Relaxed structures from a DFT study of the hcp Ru(0001) / ThSi2-type LaSi2(100) junction

They can include metastable forms and reference structures, such as a clean host or a free molecule. Learned potentials proposed many of the starting structures, and made any amorphous part.

The stack (La30Ru150Si60), relaxed in r2SCAN under constraints:
240
Lattice="13.3251 0 0 0 13.8736 0 0 0 33" pbc="T T F"
Ru 0 1.541 6.5
Ru 2.665 1.541 6.5
Ru 5.33 1.541 6.5
Ru 7.995 1.541 6.5
Ru 10.66 1.541 6.5
Ru 1.333 3.853 6.5
Ru 3.998 3.853 6.5
Ru 6.663 3.853 6.5
Ru 9.328 3.853 6.5
Ru 11.993 3.853 6.5
Ru 0 6.166 6.5
Ru 2.665 6.166 6.5
Ru 5.33 6.166 6.5
Ru 7.995 6.166 6.5
Ru 10.66 6.166 6.5
Ru 1.333 8.478 6.5
Ru 3.998 8.478 6.5
Ru 6.663 8.478 6.5
Ru 9.328 8.478 6.5
Ru 11.993 8.478 6.5
Ru 0 10.79 6.5
Ru 2.665 10.79 6.5
Ru 5.33 10.79 6.5
Ru 7.995 10.79 6.5
Ru 10.66 10.79 6.5
Ru 1.333 13.102 6.5
Ru 3.998 13.102 6.5
Ru 6.663 13.102 6.5
Ru 9.328 13.102 6.5
Ru 11.993 13.102 6.5
Ru 0 0 8.647
Ru 2.665 0 8.647
Ru 5.33 0 8.647
Ru 7.995 0 8.647
Ru 10.66 0 8.647
Ru 1.333 2.313 8.647
Ru 3.998 2.313 8.647
Ru 6.663 2.313 8.647
Ru 9.328 2.313 8.647
Ru 11.993 2.313 8.647
Ru 0 4.625 8.647
Ru 2.665 4.625 8.647
Ru 5.33 4.625 8.647
Ru 7.995 4.625 8.647
Ru 10.66 4.625 8.647
Ru 1.333 6.937 8.647
Ru 3.998 6.937 8.647
Ru 6.663 6.937 8.647
Ru 9.328 6.937 8.647
Ru 11.993 6.937 8.647
Ru 0 9.25 8.647
Ru 2.665 9.25 8.647
Ru 5.33 9.25 8.647
Ru 7.995 9.25 8.647
Ru 10.66 9.25 8.647
Ru 1.333 11.562 8.647
Ru 3.998 11.562 8.647
Ru 6.663 11.562 8.647
Ru 9.328 11.562 8.647
Ru 11.993 11.562 8.647
Ru -0.001 1.534 10.805
Ru 2.663 1.539 10.794
Ru 5.331 1.536 10.805
Ru 8.001 1.542 10.788
Ru 10.654 1.546 10.791
Ru 1.341 3.847 10.804
Ru 3.987 3.853 10.794
Ru 6.668 3.855 10.796
Ru 9.329 3.855 10.798
Ru 11.987 3.854 10.802
Ru 0.003 6.159 10.773
Ru 2.664 6.154 10.793
Ru 5.329 6.161 10.78
Ru 8.004 6.156 10.798
Ru 10.65 6.154 10.797
Ru 1.332 8.479 10.779
Ru 3.994 8.477 10.781
Ru 6.666 8.479 10.784
Ru 9.326 8.472 10.788
Ru 11.991 8.478 10.784
Ru 2.658 10.797 10.792
Ru 5.336 10.794 10.793
Ru 7.988 10.793 10.787
Ru 10.668 10.795 10.787
Ru 13.321 10.796 10.788
Ru 1.319 13.111 10.798
Ru 3.997 13.11 10.801
Ru 6.658 13.101 10.787
Ru 9.325 13.114 10.796
Ru 11.999 13.107 10.797
Ru 7.957 0.015 12.933
Ru 4.003 2.327 12.944
Ru 6.69 2.312 12.898
Ru 11.999 2.309 12.915
Ru 0.017 4.621 12.903
Ru 5.312 4.622 12.91
Ru 1.338 6.947 12.925
Ru 3.991 6.947 12.927
Ru 11.991 6.945 12.898
Ru 6.667 6.952 12.902
Ru 2.663 9.242 12.915
Ru 7.994 9.248 12.929
Ru 10.661 9.237 12.915
Ru 5.334 9.251 12.923
Ru 13.32 9.254 12.922
Ru 9.328 11.545 12.875
Ru 1.31 11.586 12.937
Ru 4.004 11.56 12.907
Ru 11.997 11.598 12.94
Ru 2.65 13.848 12.916
Ru 10.701 13.86 12.918
Ru 1.329 2.319 12.959
Ru 9.307 2.345 12.992
Ru 2.662 4.609 13.004
Ru 8.014 4.617 12.982
Ru 10.647 4.612 12.986
Ru 9.33 6.935 12.987
Ru 6.663 11.571 12.977
Ru 5.332 13.854 12.992
Ru 13.303 13.858 12.998
Ru 0.007 6.184 14.933
Ru 5.333 6.188 14.937
Ru 2.666 10.785 14.943
Ru 9.31 13.119 14.945
Ru 2.708 1.513 14.995
Ru 10.66 1.533 15.005
Ru 5.341 1.556 15.037
Ru 12 8.444 15.018
Ru 1.303 8.5 15.018
Ru 4.005 8.494 15.022
Ru 6.661 8.456 15.023
Ru 9.34 8.517 15.037
Ru 8.041 10.793 15.042
Ru 10.663 10.793 15.003
Ru 13.32 1.553 15.125
Ru 6.599 3.849 15.059
Ru 4.018 3.864 15.122
Ru 12.063 3.85 15.078
Ru 2.666 6.216 15.104
Ru 7.937 6.181 15.078
Ru 10.72 6.182 15.085
Ru 0.006 10.778 15.076
Ru 5.3 10.769 15.095
Ru 3.956 13.082 15.126
Ru 6.651 13.072 15.12
Ru 8.044 1.498 15.182
Ru 1.318 3.844 15.188
Ru 1.32 13.093 15.213
Ru 9.33 3.864 15.271
Ru 11.89 13.081 15.899
Si 9.627 11.945 16.919
Si 9.564 0.625 16.968
Si 4.3 0.848 17.001
Si 6.717 2.232 16.996
Si 11.703 2.195 17.024
Si 7.617 4.593 17.003
Si 11.005 4.593 17.017
Si 2.705 4.686 17.03
Si 5.198 12.334 17.046
Si 2.193 2.323 17.119
Si 0.309 0.582 17.25
Si 0.35 12.047 17.151
La 0.351 6.666 17.593
La 4.933 6.714 17.595
La 7.097 10.039 17.644
La 2.718 10.05 17.566
La 9.295 6.921 17.652
La 11.626 9.897 17.664
La 9.285 3.12 19.262
La 4.795 3.167 19.337
La 2.584 13.615 19.349
La 7.123 13.638 19.286
La 0.349 3.145 19.418
Si 7.095 5.44 19.44
Si 11.469 5.418 19.449
Si 9.327 11.338 19.413
La 11.517 13.567 19.358
Si 2.614 5.444 19.453
Si 0.464 11.275 19.497
Si 4.869 11.366 19.451
Si 2.667 7.798 19.612
Si 4.866 8.987 19.641
Si 7.063 7.808 19.7
Si 11.525 7.758 19.742
Si 0.476 8.918 19.657
Si 9.306 9.012 19.755
Si 4.855 0.933 21.526
Si 9.286 0.915 21.541
Si 2.625 1.969 21.547
Si 7.071 1.974 21.529
Si 0.398 0.922 21.586
Si 11.494 1.97 21.556
Si 2.62 4.308 21.612
Si 7.061 4.312 21.603
Si 11.484 4.307 21.617
Si 0.412 12.459 21.627
Si 4.846 12.472 21.606
Si 9.286 12.454 21.609
La 0.414 6.607 21.704
La 4.841 6.618 21.692
La 9.278 6.605 21.707
La 2.644 10.147 21.686
La 7.061 10.176 21.704
La 11.523 10.157 21.711
La 0.405 3.19 23.753
La 4.847 3.19 23.753
La 9.289 3.19 23.753
Si 2.626 5.485 23.753
Si 7.068 5.485 23.753
Si 11.51 5.485 23.753
Si 2.626 7.839 23.753
Si 7.068 7.839 23.753
Si 11.51 7.839 23.753
Si 0.405 8.929 23.753
Si 4.847 8.929 23.753
Si 9.289 8.929 23.753
Si 0.405 11.283 23.753
Si 4.847 11.283 23.753
Si 9.289 11.283 23.753
La 2.626 13.578 23.753
La 7.068 13.578 23.753
La 11.51 13.578 23.753
Si 0.405 0.902 25.914
Si 4.847 0.902 25.914
Si 9.289 0.902 25.914
Si 2.626 1.992 25.914
Si 7.068 1.992 25.914
Si 11.51 1.992 25.914
Si 2.626 4.346 25.914
Si 7.068 4.346 25.914
Si 11.51 4.346 25.914
La 0.405 6.641 25.914
La 4.847 6.641 25.914
La 9.289 6.641 25.914
La 2.626 10.127 25.914
La 7.068 10.127 25.914
La 11.51 10.127 25.914
Si 0.405 12.422 25.914
Si 4.847 12.422 25.914
Si 9.289 12.422 25.914

The stack (La30Ru150Si60), relaxed in r2SCAN under constraints:
240
Lattice="13.3251 0 0 0 13.8736 0 0 0 33" pbc="T T F"
Ru 0 1.541 6.5
Ru 2.665 1.541 6.5
Ru 5.33 1.541 6.5
Ru 7.995 1.541 6.5
Ru 10.66 1.541 6.5
Ru 1.333 3.853 6.5
Ru 3.998 3.853 6.5
Ru 6.663 3.853 6.5
Ru 9.328 3.853 6.5
Ru 11.993 3.853 6.5
Ru 0 6.166 6.5
Ru 2.665 6.166 6.5
Ru 5.33 6.166 6.5
Ru 7.995 6.166 6.5
Ru 10.66 6.166 6.5
Ru 1.333 8.478 6.5
Ru 3.998 8.478 6.5
Ru 6.663 8.478 6.5
Ru 9.328 8.478 6.5
Ru 11.993 8.478 6.5
Ru 0 10.79 6.5
Ru 2.665 10.79 6.5
Ru 5.33 10.79 6.5
Ru 7.995 10.79 6.5
Ru 10.66 10.79 6.5
Ru 1.333 13.102 6.5
Ru 3.998 13.102 6.5
Ru 6.663 13.102 6.5
Ru 9.328 13.102 6.5
Ru 11.993 13.102 6.5
Ru 0 0 8.647
Ru 2.665 0 8.647
Ru 5.33 0 8.647
Ru 7.995 0 8.647
Ru 10.66 0 8.647
Ru 1.333 2.313 8.647
Ru 3.998 2.313 8.647
Ru 6.663 2.313 8.647
Ru 9.328 2.313 8.647
Ru 11.993 2.313 8.647
Ru 0 4.625 8.647
Ru 2.665 4.625 8.647
Ru 5.33 4.625 8.647
Ru 7.995 4.625 8.647
Ru 10.66 4.625 8.647
Ru 1.333 6.937 8.647
Ru 3.998 6.937 8.647
Ru 6.663 6.937 8.647
Ru 9.328 6.937 8.647
Ru 11.993 6.937 8.647
Ru 0 9.25 8.647
Ru 2.665 9.25 8.647
Ru 5.33 9.25 8.647
Ru 7.995 9.25 8.647
Ru 10.66 9.25 8.647
Ru 1.333 11.562 8.647
Ru 3.998 11.562 8.647
Ru 6.663 11.562 8.647
Ru 9.328 11.562 8.647
Ru 11.993 11.562 8.647
Ru 2.665 1.539 10.794
Ru 5.33 1.534 10.807
Ru 7.998 1.547 10.793
Ru 10.653 1.542 10.789
Ru 13.323 1.536 10.804
Ru 3.988 3.848 10.802
Ru 1.342 3.853 10.791
Ru 6.668 3.852 10.802
Ru 9.324 3.855 10.797
Ru 11.986 3.855 10.796
Ru 0 6.162 10.78
Ru 2.664 6.155 10.792
Ru 5.326 6.16 10.773
Ru 8.004 6.154 10.796
Ru 10.65 6.157 10.798
Ru 1.335 8.478 10.782
Ru 3.996 8.48 10.778
Ru 6.664 8.478 10.784
Ru 9.328 8.472 10.788
Ru 11.989 8.479 10.784
Ru 2.672 10.797 10.792
Ru 5.332 10.797 10.79
Ru 7.987 10.795 10.786
Ru 10.665 10.793 10.788
Ru 13.318 10.794 10.795
Ru 1.333 13.111 10.802
Ru 4.011 13.112 10.798
Ru 6.654 13.108 10.797
Ru 9.33 13.113 10.797
Ru 11.996 13.101 10.787
Ru 10.698 0.014 12.935
Ru 1.32 2.329 12.939
Ru 6.649 2.309 12.921
Ru 11.966 2.31 12.898
Ru 0.016 4.624 12.906
Ru 5.313 4.623 12.899
Ru 1.339 6.947 12.929
Ru 3.989 6.948 12.923
Ru 6.664 6.946 12.896
Ru 11.987 6.953 12.9
Ru 2.666 9.244 12.918
Ru 7.994 9.237 12.917
Ru 10.66 9.248 12.927
Ru 5.334 9.252 12.922
Ru 13.32 9.25 12.924
Ru 9.325 11.544 12.875
Ru 1.324 11.558 12.906
Ru 4.019 11.588 12.942
Ru 6.658 11.597 12.939
Ru 2.681 13.849 12.914
Ru 7.953 13.858 12.915
Ru 4.003 2.32 12.955
Ru 9.345 2.342 12.989
Ru 2.666 4.61 13.001
Ru 8.006 4.612 12.986
Ru 10.641 4.617 12.981
Ru 9.324 6.934 12.988
Ru 11.991 11.572 12.977
Ru 5.354 13.865 13.01
Ru 13.322 13.857 12.997
Ru 5.322 6.188 14.929
Ru 13.321 6.187 14.936
Ru 2.663 10.786 14.946
Ru 9.339 13.121 14.944
Ru 2.616 1.51 14.982
Ru 7.991 1.528 15.004
Ru 6.655 8.446 15.018
Ru 1.321 8.494 15.024
Ru 4.025 8.496 15.019
Ru 9.315 8.514 15.038
Ru 11.991 8.453 15.024
Ru 7.99 10.789 15.004
Ru 10.617 10.79 15.048
Ru 13.316 1.558 15.055
Ru 12.055 3.848 15.052
Ru 1.308 3.869 15.114
Ru 6.593 3.856 15.078
Ru 2.664 6.213 15.107
Ru 7.934 6.184 15.087
Ru 10.717 6.179 15.078
Ru 0.031 10.769 15.095
Ru 5.327 10.776 15.073
Ru 1.371 13.081 15.121
Ru 12.002 13.073 15.118
Ru 10.607 1.497 15.176
Ru 5.323 1.564 15.172
Ru 4.012 3.857 15.173
Ru 4.011 13.089 15.199
Ru 9.321 3.859 15.251
Ru 6.749 13.077 15.883
Si 9.101 11.901 16.9
Si 9.1 0.61 16.967
Si 1.103 0.856 16.99
Si 6.988 2.211 17.033
Si 11.928 2.234 16.999
Si 7.67 4.593 17.017
Si 11.024 4.582 16.991
Si 2.632 4.654 17.029
Si 0.142 12.338 17.042
Si 3.274 2.294 17.068
Si 4.977 12.032 17.146
Si 5.1 0.554 17.288
La 4.998 6.647 17.595
La 0.419 6.693 17.6
La 2.631 10.029 17.571
La 9.382 6.917 17.662
La 7.053 9.896 17.667
La 11.599 10.018 17.651
La 0.559 3.146 19.336
La 9.398 3.113 19.265
La 11.559 13.627 19.295
La 5.016 3.131 19.438
Si 9.365 11.326 19.413
La 7.176 13.545 19.38
La 2.776 13.593 19.356
Si 2.741 5.419 19.455
Si 7.21 5.411 19.464
Si 11.586 5.431 19.462
Si 4.895 11.26 19.503
Si 0.49 11.352 19.46
Si 2.69 7.775 19.619
Si 7.151 7.751 19.748
Si 11.623 7.796 19.713
Si 4.88 8.903 19.663
Si 0.497 8.97 19.654
Si 9.381 9.003 19.766
Si 0.504 0.918 21.532
Si 2.737 1.952 21.55
Si 11.615 1.961 21.538
Si 4.962 0.906 21.601
Si 9.399 0.901 21.55
Si 7.194 1.956 21.564
Si 2.738 4.291 21.62
Si 7.205 4.295 21.63
Si 11.626 4.299 21.617
Si 4.949 12.443 21.636
Si 9.403 12.439 21.618
Si 0.514 12.457 21.617
La 0.522 6.599 21.703
La 4.945 6.589 21.712
La 9.406 6.591 21.716
La 2.716 10.134 21.695
La 7.163 10.145 21.721
La 11.625 10.165 21.716
La 0.515 3.176 23.763
La 4.956 3.176 23.763
La 9.398 3.176 23.763
Si 2.735 5.471 23.763
Si 7.177 5.471 23.763
Si 11.619 5.471 23.763
Si 2.735 7.825 23.763
Si 7.177 7.825 23.763
Si 11.619 7.825 23.763
Si 0.515 8.915 23.763
Si 4.956 8.915 23.763
Si 9.398 8.915 23.763
Si 0.515 11.269 23.763
Si 4.956 11.269 23.763
Si 9.398 11.269 23.763
La 2.735 13.564 23.763
La 7.177 13.564 23.763
La 11.619 13.564 23.763
Si 0.515 0.888 25.924
Si 4.956 0.888 25.924
Si 9.398 0.888 25.924
Si 2.735 1.978 25.924
Si 7.177 1.978 25.924
Si 11.619 1.978 25.924
Si 2.735 4.332 25.924
Si 7.177 4.332 25.924
Si 11.619 4.332 25.924
La 0.515 6.627 25.924
La 4.956 6.627 25.924
La 9.398 6.627 25.924
La 2.735 10.113 25.924
La 7.177 10.113 25.924
La 11.619 10.113 25.924
Si 0.515 12.408 25.924
Si 4.956 12.408 25.924
Si 9.398 12.408 25.924

The stack (La30Ru150Si60), relaxed in r2SCAN under constraints:
240
Lattice="13.3251 0 0 0 13.8736 0 0 0 33" pbc="T T F"
Ru 0 1.541 6.5
Ru 2.665 1.541 6.5
Ru 5.33 1.541 6.5
Ru 7.995 1.541 6.5
Ru 10.66 1.541 6.5
Ru 1.333 3.853 6.5
Ru 3.998 3.853 6.5
Ru 6.663 3.853 6.5
Ru 9.328 3.853 6.5
Ru 11.993 3.853 6.5
Ru 0 6.166 6.5
Ru 2.665 6.166 6.5
Ru 5.33 6.166 6.5
Ru 7.995 6.166 6.5
Ru 10.66 6.166 6.5
Ru 1.333 8.478 6.5
Ru 3.998 8.478 6.5
Ru 6.663 8.478 6.5
Ru 9.328 8.478 6.5
Ru 11.993 8.478 6.5
Ru 0 10.79 6.5
Ru 2.665 10.79 6.5
Ru 5.33 10.79 6.5
Ru 7.995 10.79 6.5
Ru 10.66 10.79 6.5
Ru 1.333 13.102 6.5
Ru 3.998 13.102 6.5
Ru 6.663 13.102 6.5
Ru 9.328 13.102 6.5
Ru 11.993 13.102 6.5
Ru 0 0 8.647
Ru 2.665 0 8.647
Ru 5.33 0 8.647
Ru 7.995 0 8.647
Ru 10.66 0 8.647
Ru 1.333 2.313 8.647
Ru 3.998 2.313 8.647
Ru 6.663 2.313 8.647
Ru 9.328 2.313 8.647
Ru 11.993 2.313 8.647
Ru 0 4.625 8.647
Ru 2.665 4.625 8.647
Ru 5.33 4.625 8.647
Ru 7.995 4.625 8.647
Ru 10.66 4.625 8.647
Ru 1.333 6.937 8.647
Ru 3.998 6.937 8.647
Ru 6.663 6.937 8.647
Ru 9.328 6.937 8.647
Ru 11.993 6.937 8.647
Ru 0 9.25 8.647
Ru 2.665 9.25 8.647
Ru 5.33 9.25 8.647
Ru 7.995 9.25 8.647
Ru 10.66 9.25 8.647
Ru 1.333 11.562 8.647
Ru 3.998 11.562 8.647
Ru 6.663 11.562 8.647
Ru 9.328 11.562 8.647
Ru 11.993 11.562 8.647
Ru 2.667 1.54 10.775
Ru 5.331 1.542 10.783
Ru 7.995 1.545 10.785
Ru 10.658 1.536 10.791
Ru 13.321 1.539 10.778
Ru 1.331 3.858 10.791
Ru 3.994 3.861 10.79
Ru 6.674 3.859 10.793
Ru 9.317 3.859 10.794
Ru 11.996 3.859 10.79
Ru 0.012 6.173 10.792
Ru 2.655 6.175 10.795
Ru 5.338 6.177 10.801
Ru 7.994 6.165 10.812
Ru 10.657 6.176 10.8
Ru 1.333 8.474 10.813
Ru 3.997 8.479 10.791
Ru 6.66 8.47 10.799
Ru 9.333 8.475 10.787
Ru 11.992 8.481 10.791
Ru 2.672 10.786 10.801
Ru 5.321 10.788 10.791
Ru 7.998 10.791 10.794
Ru 10.663 10.79 10.796
Ru 13.315 10.789 10.804
Ru 1.332 13.094 10.774
Ru 4.001 13.091 10.792
Ru 6.658 13.1 10.778
Ru 9.333 13.094 10.793
Ru 11.982 13.091 10.795
Ru 2.669 0.005 12.905
Ru 5.323 0.009 12.947
Ru 7.993 0.015 12.895
Ru 13.318 0.008 12.902
Ru 1.331 2.308 12.913
Ru 3.993 2.303 12.906
Ru 6.669 2.315 12.935
Ru 9.322 2.311 12.929
Ru 11.997 2.301 12.911
Ru 0.014 4.645 12.948
Ru 2.652 4.645 12.936
Ru 5.343 4.627 12.898
Ru 10.653 4.622 12.891
Ru 3.984 6.919 12.909
Ru 12.018 6.925 12.91
Ru 8.001 9.234 12.883
Ru 0.004 9.256 12.936
Ru 2.66 9.259 12.945
Ru 1.336 11.559 12.898
Ru 6.639 11.562 12.906
Ru 7.995 4.658 13.001
Ru 1.336 6.944 13.032
Ru 6.687 6.926 12.985
Ru 9.305 6.923 12.963
Ru 5.343 9.263 12.958
Ru 10.656 9.276 12.975
Ru 3.997 11.547 12.998
Ru 11.981 11.549 13.001
Ru 9.342 11.552 12.958
Ru 10.66 13.868 12.971
Ru 4.001 3.838 14.936
Ru 11.991 3.835 14.949
Ru 1.333 13.125 14.923
Ru 0 1.531 15.017
Ru 2.66 1.54 15.006
Ru 7.997 1.497 15.03
Ru 5.341 1.57 15.029
Ru 10.652 1.573 15.032
Ru 10.698 6.153 15.046
Ru 4.032 8.446 14.996
Ru 11.967 8.442 15.023
Ru 7.924 10.773 15.022
Ru 6.668 13.116 14.956
Ru 1.338 3.794 15.084
Ru 6.605 3.843 15.073
Ru 9.393 3.849 15.061
Ru 5.301 6.145 15.08
Ru 6.661 8.49 15.104
Ru 9.337 8.467 15.06
Ru 0.047 10.802 15.126
Ru 5.348 10.809 15.118
Ru 3.976 13.142 15.102
Ru 9.271 13.114 15.053
Ru 12.033 13.136 15.096
Ru 0.009 6.134 15.151
Ru 2.667 6.144 15.169
Ru 1.34 8.519 15.163
Ru 2.638 10.809 15.158
Ru 10.652 10.788 15.228
Ru 8.006 6.08 15.569
Si 5.47 7.781 16.995
Si 10.545 7.777 16.982
Si 8.092 9.184 16.995
Si 12.856 9.223 17.047
Si 3.951 11.592 17.028
Si 8.91 11.551 16.952
Si 12.21 11.601 17.033
Si 1.369 5.243 17.061
Si 6.226 5.362 17.098
Si 9.847 5.357 17.068
Si 3.269 9.231 17.061
Si 1.418 7.599 17.308
La 3.713 3.201 17.574
La 12.476 3.22 17.608
La 1.47 13.682 17.572
La 6.013 13.717 17.605
La 10.419 0.06 17.671
La 8.074 3.056 17.657
La 8.094 6.804 19.329
La 5.898 10.17 19.325
La 10.367 10.194 19.337
Si 5.889 4.485 19.44
Si 10.289 4.522 19.436
La 3.65 6.747 19.376
La 12.529 6.758 19.373
La 1.45 10.188 19.428
Si 3.703 12.449 19.449
Si 1.442 4.455 19.465
Si 8.161 12.461 19.491
Si 12.58 12.478 19.469
Si 3.692 0.936 19.609
Si 1.472 2.102 19.601
Si 8.127 0.927 19.747
Si 12.609 0.971 19.677
Si 5.883 2.107 19.67
Si 10.325 2.18 19.749
Si 3.677 8.999 21.547
Si 1.454 5.61 21.618
Si 5.887 5.62 21.608
Si 10.322 5.622 21.616
Si 1.45 7.948 21.583
Si 5.892 7.96 21.552
Si 10.326 7.956 21.557
Si 8.116 9.014 21.556
Si 12.559 9.001 21.561
Si 3.683 11.339 21.617
Si 8.121 11.348 21.633
Si 12.559 11.345 21.625
La 3.672 3.297 21.683
La 8.1 3.33 21.712
La 12.562 3.319 21.703
La 5.886 13.641 21.709
La 10.356 13.642 21.713
La 1.471 13.653 21.692
Si 3.674 1 23.758
Si 8.116 1 23.758
Si 12.558 1 23.758
Si 1.453 2.089 23.758
Si 5.895 2.089 23.758
Si 10.337 2.089 23.758
Si 1.453 4.444 23.758
Si 5.895 4.444 23.758
Si 10.337 4.444 23.758
La 3.674 6.739 23.758
La 8.116 6.739 23.758
La 12.558 6.739 23.758
La 1.453 10.224 23.758
La 5.895 10.224 23.758
La 10.337 10.224 23.758
Si 3.674 12.519 23.758
Si 8.116 12.519 23.758
Si 12.558 12.519 23.758
La 3.674 3.287 25.919
La 8.116 3.287 25.919
La 12.558 3.287 25.919
Si 1.453 5.582 25.919
Si 5.895 5.582 25.919
Si 10.337 5.582 25.919
Si 1.453 7.936 25.919
Si 5.895 7.936 25.919
Si 10.337 7.936 25.919
Si 3.674 9.026 25.919
Si 8.116 9.026 25.919
Si 12.558 9.026 25.919
Si 3.674 11.38 25.919
Si 8.116 11.38 25.919
Si 12.558 11.38 25.919
La 1.453 13.675 25.919
La 5.895 13.675 25.919
La 10.337 13.675 25.919
